Relaxed crystal structures

Cd2GaPN4 (I-4), relaxed in HSE06:
{"group": "I-4", "cell": {"a": 4.816, "c": 8.411}, "sites": [["Cd", "2a", 0, 0, 0], ["Cd", "2c", 0, 0.5, 0.25], ["Ga", "2b", 0, 0, 0.5], ["P", "2d", 0, 0.5, 0.75], ["N", "8g", 0.1699, 0.7236, 0.6362]]}

Zn2AlPN4 (I-4), relaxed in HSE06:
{"group": "I-4", "cell": {"a": 4.447, "c": 8.396}, "sites": [["Zn", "2a", 0, 0, 0], ["Zn", "2c", 0, 0.5, 0.25], ["Al", "2b", 0, 0, 0.5], ["P", "2d", 0, 0.5, 0.75], ["N", "8g", 0.1964, 0.727, 0.6339]]}

Zn2InPN4 (I-4), relaxed in HSE06:
{"group": "I-4", "cell": {"a": 4.557, "c": 8.894}, "sites": [["Zn", "2a", 0, 0, 0], ["Zn", "2c", 0, 0.5, 0.25], ["In", "2b", 0, 0, 0.5], ["P", "2d", 0, 0.5, 0.75], ["N", "8g", 0.2199, 0.7025, 0.6435]]}

Zn2GaAsN4 (I-4), relaxed in HSE06:
{"group": "I-4", "cell": {"a": 4.557, "c": 8.782}, "sites": [["Zn", "2a", 0, 0, 0], ["Zn", "2c", 0, 0.5, 0.25], ["Ga", "2b", 0, 0, 0.5], ["As", "2d", 0, 0.5, 0.75], ["N", "8g", 0.2175, 0.7351, 0.6304]]}

Mg2GaPN4 (I-4), relaxed in HSE06:
{"group": "I-4", "cell": {"a": 4.603, "c": 8.258}, "sites": [["Mg", "2a", 0, 0, 0], ["Mg", "2c", 0, 0.5, 0.25], ["Ga", "2b", 0, 0, 0.5], ["P", "2d", 0, 0.5, 0.75], ["N", "8g", 0.1981, 0.7206, 0.6364]]}
